Relaxed point defects in Be3SeS2 (Pmn21)

Each is one defect in a periodic cell, named by the atoms that it adds and removes. Nearby atoms may have rearranged, and its site needn't be the most stable one. Unless it was free, the lattice is the bulk crystal's, which may come from another functional.

One interstitial H atom (Be48HS32Se16, charge +1), loosely relaxed in r2SCAN:
97
Lattice="-7.0282 0 4.9581 7.0282 0 4.9581 0 21.1083 0" pbc="T T T"
Be 0 7.986 0.025
Be 0.001 11.378 0.011
Be -0.002 4.621 0.055
S -1.761 4.584 1.245
S 1.759 4.583 1.245
S -1.757 7.98 1.248
S 1.759 7.98 1.248
Be -1.763 2.853 2.417
Be 1.76 2.853 2.417
Be -1.846 16.446 2.418
Be 1.85 16.442 2.414
Be -1.788 20.202 2.417
Be 1.784 20.202 2.417
Be -1.758 6.283 2.512
Be 1.757 6.282 2.512
Be -1.756 9.675 2.497
Be 1.759 9.674 2.497
Be -1.765 13.061 2.477
Be 1.768 13.061 2.477
S 0.006 16.251 3.527
Se -3.513 2.802 3.723
Se -0.001 2.832 3.714
Se 3.511 2.802 3.724
S -3.512 6.288 3.731
S 0 6.293 3.73
S 3.512 6.288 3.731
S -3.511 9.689 3.722
S 0.002 9.683 3.722
S 3.514 9.689 3.723
S -3.506 13.095 3.707
S 0.002 13.069 3.705
S 3.51 13.095 3.708
S -3.516 16.517 3.704
S 3.518 16.516 3.705
Se -3.506 20.183 3.73
Se 3.504 20.183 3.731
Se -0.002 20.258 3.694
H 0.015 17.419 4.199
Be -3.513 0.958 4.917
Be -0.002 1.025 4.917
Be 3.51 0.957 4.916
Be -3.496 14.786 4.946
Be 3.5 14.786 4.949
Be -3.529 18.288 4.854
Be 3.525 18.288 4.855
Be -3.513 4.623 5.011
Be -0.002 4.637 5.015
Be 3.51 4.623 5.012
Be -3.512 7.987 4.983
Be 0.001 7.987 4.985
Be 3.513 7.987 4.984
Be -3.509 11.378 4.97
Be 0.001 11.361 4.978
Be 3.512 11.378 4.97
Be 0.002 14.694 5.018
Be -0.004 18.965 5.351
Se -5.272 0.947 6.195
Se 5.269 0.947 6.195
Se -1.758 0.964 6.202
Se 1.755 0.965 6.202
S -1.757 4.588 6.208
S 1.755 4.588 6.208
S -1.756 7.984 6.21
S 1.758 7.984 6.21
S -5.268 11.381 6.191
S -1.755 11.391 6.199
S 1.759 11.392 6.199
S 5.272 11.381 6.191
S -5.248 14.769 6.156
S -1.752 14.808 6.195
S 1.755 14.808 6.196
S 5.254 14.772 6.159
Se -5.272 18.31 6.194
Se -1.797 18.327 6.224
Se 1.792 18.33 6.224
Se 5.271 18.31 6.193
Be -1.758 2.862 7.387
Be 1.755 2.862 7.388
Be -1.758 13.077 7.449
Be 1.76 13.077 7.449
Be -1.78 20.242 7.42
Be 1.777 20.243 7.42
Be -1.759 6.285 7.473
Be 1.757 6.285 7.474
Be -1.757 9.68 7.458
Be 1.759 9.68 7.459
Be -1.734 16.467 7.487
Be 1.735 16.469 7.485
Se -0.002 2.801 8.685
S 0 6.287 8.69
S 0.001 9.688 8.68
S 0.001 13.096 8.669
S 0.002 16.516 8.681
Se 0 20.169 8.677
Be -0.001 18.274 9.839
Be -0.002 0.946 9.868
Be 0.002 14.785 9.911

One interstitial H atom (Be48HS32Se16, charge -1), loosely relaxed in r2SCAN:
97
Lattice="-7.0282 0 4.9581 7.0282 0 4.9581 0 21.1083 0" pbc="T T T"
Be 0.004 4.593 0.034
Be 0.001 8.013 0.019
Be 0.013 11.406 0.016
S -1.747 8.005 1.232
S -1.747 11.412 1.235
S 1.696 4.561 1.274
S 1.685 8.019 1.292
Be -1.789 2.82 2.42
Be 1.755 2.815 2.4
Be -1.751 20.187 2.394
Be 1.767 20.188 2.395
Be -1.735 6.276 2.46
Be 1.734 6.282 2.518
Be -1.791 9.699 2.516
Be 1.748 9.715 2.5
Be -1.751 13.105 2.481
Be 1.768 13.108 2.48
Be -1.747 16.497 2.494
Be 1.767 16.498 2.495
S -3.504 6.285 3.568
Se -3.506 2.802 3.725
Se -0.001 2.775 3.699
Se 3.525 2.785 3.696
S -0.016 6.291 3.744
S 3.523 6.29 3.747
S -3.505 9.693 3.731
S -0.002 9.72 3.724
S 3.523 9.709 3.719
S -3.503 13.124 3.71
S 0.009 13.122 3.712
S 3.525 13.122 3.712
S -3.503 16.522 3.694
S 0.011 16.523 3.695
S 3.525 16.523 3.695
Se -3.503 20.151 3.683
Se 0.009 20.156 3.683
Se 3.525 20.155 3.684
Be -3.504 0.948 4.845
Be 0.007 0.921 4.885
Be 3.523 0.922 4.882
Be -3.505 11.374 4.936
Be -3.504 18.276 4.858
Be 0.01 18.276 4.86
Be 3.525 18.275 4.861
Be 0.013 4.593 4.992
Be 3.523 4.609 5.002
Be 0.017 8.012 4.978
Be 3.523 7.992 4.983
Be 0.006 11.406 4.974
Be 3.524 11.404 4.968
Be -7.017 14.822 4.96
Be -3.504 14.821 4.958
Be 0.01 14.822 4.96
Be 3.524 14.823 4.962
Be -3.506 5.109 5.3
Be -3.505 7.538 5.264
H -3.509 6.311 6.061
Se -5.255 0.928 6.163
Se -1.753 0.927 6.164
Se 1.766 0.93 6.165
Se 5.281 0.931 6.163
S -1.679 4.562 6.231
S 1.763 4.561 6.177
S 5.284 4.559 6.178
S -1.666 8.019 6.25
S 1.765 8.006 6.189
S -5.259 11.419 6.195
S -1.75 11.419 6.195
S 1.768 11.412 6.193
S -5.26 14.82 6.185
S -1.747 14.82 6.185
S 1.768 14.818 6.185
S 5.282 14.818 6.184
Se -5.26 18.309 6.168
Se -1.746 18.308 6.167
Se 1.767 18.307 6.166
Se 5.283 18.308 6.166
Be -1.737 2.816 7.357
Be 1.807 2.82 7.377
Be 1.752 6.277 7.419
Be -1.747 13.108 7.438
Be 1.771 13.104 7.439
Be -1.747 20.187 7.353
Be 1.771 20.186 7.353
Be -1.717 6.282 7.476
Be -1.73 9.715 7.458
Be 1.81 9.7 7.474
Be -1.747 16.498 7.453
Be 1.768 16.496 7.453
Se 0.013 20.155 8.641
Se 0.02 2.774 8.656
S 0.034 6.291 8.703
S 0.021 9.721 8.681
S 0.012 13.122 8.67
S 0.011 16.523 8.653
Be 0.012 0.92 9.844
Be 0.011 18.276 9.818

One interstitial H atom (Be96HS64Se32, atomic moments summing to 0.6 μB), relaxed in r2SCAN:
193
Lattice="-7.0282 0 9.9162 7.0282 0 9.9162 0 21.1083 0" pbc="T T T"
Be 0.001 4.604 0.036
Be -0.001 7.998 0.013
Be 0.001 11.411 0.017
Be 0.001 14.828 0.024
Be -1.759 6.279 2.496
Be 1.741 6.281 2.477
Be -1.757 9.699 2.493
Be 1.759 9.7 2.497
Be -1.757 13.112 2.496
Be 1.758 13.113 2.497
Be -1.757 16.5 2.519
Be 1.758 16.501 2.52
Se -0.001 2.786 3.705
S -0.002 6.288 3.717
S -0.001 9.704 3.719
S 0.001 13.12 3.724
S 0.001 16.528 3.716
Se 0.001 20.163 3.703
Be -0.001 0.919 4.9
Be 0 18.277 4.888
Be -3.514 4.606 4.995
Be -0.018 4.601 4.988
Be 3.514 4.664 5.035
Be -3.514 7.994 4.973
Be -0.01 7.998 4.968
Be 3.515 7.976 4.981
Be -3.514 11.409 4.974
Be 0 11.41 4.973
Be 3.515 11.409 4.973
Be -3.514 14.827 4.982
Be 0 14.828 4.981
Be 3.514 14.828 4.983
H 3.512 6.175 5.973
Se -1.757 0.94 6.182
Se 1.758 0.936 6.18
S -1.762 4.578 6.194
S 1.718 4.558 6.202
S -1.759 7.989 6.201
S 1.737 7.999 6.202
S -1.756 11.408 6.201
S 1.758 11.41 6.201
S -1.756 14.82 6.202
S 1.757 14.82 6.203
Se -1.757 18.315 6.188
Se 1.757 18.314 6.189
Be -1.759 2.828 7.365
Be 1.75 2.813 7.371
Be -1.757 20.185 7.38
Be 1.757 20.184 7.379
Be -5.269 6.28 7.458
Be -1.759 6.28 7.458
Be 1.748 6.277 7.458
Be 5.281 6.277 7.458
Be -5.27 9.699 7.452
Be -1.757 9.699 7.452
Be 1.754 9.706 7.454
Be 5.275 9.706 7.454
Be -5.271 13.113 7.455
Be -1.757 13.113 7.455
Be 1.757 13.114 7.454
Be 5.272 13.114 7.455
Be -5.271 16.5 7.478
Be -1.757 16.5 7.478
Be 1.757 16.5 7.478
Be 5.272 16.5 7.478
Se -3.513 2.788 8.668
Se -0.004 2.785 8.67
Se 3.515 2.787 8.663
S -3.513 6.289 8.68
S -0.004 6.289 8.683
S 3.515 6.286 8.683
S -3.513 9.704 8.679
S 0 9.705 8.68
S 3.515 9.703 8.677
S -3.513 13.12 8.682
S 0 13.121 8.683
S 3.515 13.12 8.681
S -3.514 16.528 8.674
S 0 16.527 8.674
S 3.515 16.527 8.674
Se -3.513 20.164 8.663
Se 0 20.162 8.662
Se 3.515 20.162 8.661
Be -3.514 18.277 9.846
Be -0.001 18.276 9.847
Be 3.514 18.276 9.845
Be -3.514 0.919 9.862
Be -0.001 0.917 9.861
Be 3.514 0.918 9.857
Be -3.513 7.997 9.929
Be 0.002 7.998 9.929
Be 3.515 7.996 9.931
Be -3.514 11.411 9.933
Be 0 11.411 9.933
Be 3.514 11.41 9.931
Be -3.514 14.828 9.94
Be 0 14.828 9.94
Be 3.514 14.827 9.939
Be -3.514 4.606 9.953
Be 0 4.604 9.953
Be 3.514 4.604 9.954
Se -5.271 0.942 11.143
Se -1.756 0.942 11.143
Se 1.759 0.939 11.14
Se 5.271 0.939 11.14
S -5.273 4.574 11.147
S -1.754 4.574 11.147
S 1.758 4.577 11.149
S 5.272 4.577 11.149
Se -5.27 18.316 11.148
Se -1.757 18.316 11.148
Se 1.758 18.314 11.146
Se 5.272 18.314 11.146
S -5.274 7.996 11.154
S -1.753 7.996 11.154
S 1.759 7.99 11.158
S 5.271 7.99 11.158
S -5.27 11.408 11.16
S -1.757 11.409 11.16
S 1.758 11.408 11.159
S 5.272 11.408 11.159
S -5.27 14.82 11.161
S -1.757 14.82 11.161
S 1.758 14.819 11.16
S 5.272 14.819 11.16
Be -5.264 2.832 12.331
Be -1.763 2.832 12.331
Be 1.758 2.828 12.321
Be 5.271 2.828 12.321
Be -5.269 20.187 12.339
Be -1.759 20.187 12.339
Be 1.758 20.184 12.337
Be 5.271 20.184 12.337
Be -1.74 6.281 12.393
Be 1.76 6.279 12.412
Be -1.758 9.7 12.413
Be 1.758 9.699 12.409
Be -1.758 13.113 12.413
Be 1.758 13.112 12.413
Be -1.758 16.501 12.436
Be 1.757 16.5 12.436
Se -3.513 2.809 13.641
Se 0.002 2.786 13.621
Se 3.515 2.789 13.623
S -3.513 6.299 13.576
S 0.004 6.288 13.633
S 3.515 6.287 13.636
S -3.513 9.702 13.641
S 0.003 9.704 13.635
S 3.515 9.702 13.637
S -3.513 13.121 13.642
S 0.001 13.12 13.64
S 3.515 13.119 13.641
S -3.513 16.528 13.633
S 0.001 16.528 13.632
S 3.515 16.527 13.632
Se -3.513 20.164 13.623
Se 0.001 20.163 13.619
Se 3.515 20.163 13.62
Be -3.514 0.928 14.814
Be 0.002 0.919 14.816
Be 3.514 0.919 14.815
Be -3.514 18.277 14.806
Be 0.001 18.277 14.804
Be 3.514 18.276 14.804
Be 0.019 4.601 14.905
Be 0.011 7.998 14.884
Be 0.001 11.41 14.89
Be 0 14.828 14.897
Se -1.756 0.936 16.097
Se 1.758 0.94 16.098
S -1.717 4.558 16.118
S 1.764 4.578 16.11
S -1.736 7.999 16.118
S 1.761 7.989 16.117
S -1.756 11.41 16.117
S 1.758 11.408 16.117
S -1.756 14.82 16.119
S 1.758 14.82 16.118
Se -1.755 18.314 16.106
Se 1.758 18.315 16.105
Be -1.749 2.813 17.287
Be 1.76 2.828 17.281
Be -1.756 20.184 17.296
Be 1.758 20.185 17.297
Se 0.005 2.785 18.586
S 0.005 6.289 18.599
S 0.002 9.705 18.596
S 0.001 13.121 18.599
S 0.001 16.527 18.591
Se 0.001 20.162 18.579
Be 0.002 0.917 19.778
Be 0.001 18.276 19.763
